Relaxed crystal structures

Rb2NiVF6 (Fm-3m), relaxed in r2SCAN+U:
{"group": "Fm-3m", "cell": {"a": 8.257}, "sites": [["Rb", "8c", 0.25, 0.25, 0.25], ["Ni", "4a", 0, 0, 0], ["V", "4b", 0.5, 0.5, 0.5], ["F", "24e", 0.2454, 0, 0]]}

NiF3 (R-3), relaxed in PBE+U:
{"group": "R-3", "cell": {"a": 4.961, "c": 13.203}, "sites": [["Ni", "3a", 0, 0, 0], ["Ni", "3b", 0, 0, 0.5], ["F", "18f", 0.311, 0.3559, 0.0871]]}

NiF3 (C2/m), relaxed in r2SCAN+U:
{"group": "C2/m", "cell": {"a": 11.995, "b": 6.919, "c": 7.014, "beta": 123.99}, "sites": [["Ni", "2a", 0, 0, 0], ["Ni", "2c", 0, 0, 0.5], ["Ni", "4e", 0.25, 0.25, 0], ["F", "4i", 0.067, 0, 0.3276], ["F", "4i", 0.3168, 0, 0.0783], ["F", "8j", 0.1182, 0.1846, 0.6736], ["F", "8j", 0.1311, 0.2031, 0.0717]]}
